Relaxed surfaces of BaZrO3 (Pm-3m)

Miller indices refer to the conventional cell with roughly a = 4.2 Å. A slab's termination, or an adsorbate's site, needn't be the most stable one. Unless it was free, the lattice is the bulk crystal's, which may come from another functional.

A (310) slab (16 Ba, 48 O and 16 Zr atoms), relaxed in r2SCAN+rVV10 with the first 24 atoms held:
80
Lattice="8.3899 0 0 0 13.2656 0 0 0 26.4125" pbc="T T F"
O 2.097 1.99 11.88
O 6.292 1.99 11.88
O 2.097 8.623 11.88
O 6.292 8.623 11.88
O 0 0 12.543
Zr 2.097 0 12.543
O 4.195 0 12.543
Zr 6.292 0 12.543
Ba 0 6.633 12.543
Ba 4.195 6.633 12.543
O 2.097 4.643 13.206
O 6.292 4.643 13.206
O 2.097 11.276 13.206
O 6.292 11.276 13.206
Ba 0 2.653 13.87
Ba 4.195 2.653 13.87
O 0 9.286 13.87
Zr 2.097 9.286 13.87
O 4.195 9.286 13.87
Zr 6.292 9.286 13.87
O 2.097 0.663 14.533
O 6.292 0.663 14.533
O 2.097 7.296 14.533
O 6.292 7.296 14.533
O 2.097 6.847 8.082
O 2.097 0.67 8.252
O 4.294 12.082 8.419
O 8.291 12.082 8.419
Zr 2.097 12.066 8.61
Ba 0.175 5.276 8.73
Ba 4.02 5.276 8.73
Zr 6.292 11.77 8.74
O 6.292 3.191 9.237
O 2.097 3.573 9.249
O 2.097 10.019 9.32
O 6.292 9.951 9.347
Zr 2.097 7.981 9.675
Ba 0.121 1.471 9.764
Ba 4.074 1.471 9.764
O 4.246 7.863 9.871
O 8.339 7.863 9.871
Zr 6.292 7.985 10.035
O 6.292 5.952 10.296
O 6.292 12.677 10.457
O 2.097 12.511 10.583
O 2.097 6.047 10.714
Zr 6.292 3.908 11.119
O 4.205 4.033 11.207
O 8.38 4.033 11.207
Ba 0.133 10.544 11.214
Ba 4.062 10.544 11.214
Zr 2.097 4.041 11.253
Zr 6.292 5.245 15.16
O 0.01 5.253 15.205
O 4.185 5.253 15.205
Ba 4.328 12.008 15.198
Ba 8.257 12.008 15.198
Zr 2.097 5.378 15.294
O 6.292 3.238 15.699
O 6.292 10.04 15.829
O 2.097 9.875 15.955
O 2.097 3.334 16.116
Zr 2.097 1.301 16.378
O 0.051 1.422 16.542
O 4.144 1.422 16.542
Ba 4.315 7.815 16.649
Ba 8.269 7.815 16.649
Zr 6.292 1.305 16.737
O 6.292 12.533 17.093
O 2.097 12.601 17.065
O 6.292 5.713 17.163
O 2.097 6.095 17.175
Ba 4.37 4.01 17.683
Ba 8.215 4.01 17.683
Zr 2.097 10.781 17.672
Zr 6.292 10.486 17.803
O 0.099 10.469 17.994
O 4.096 10.469 17.994
O 6.292 8.616 18.16
O 6.292 2.439 18.33
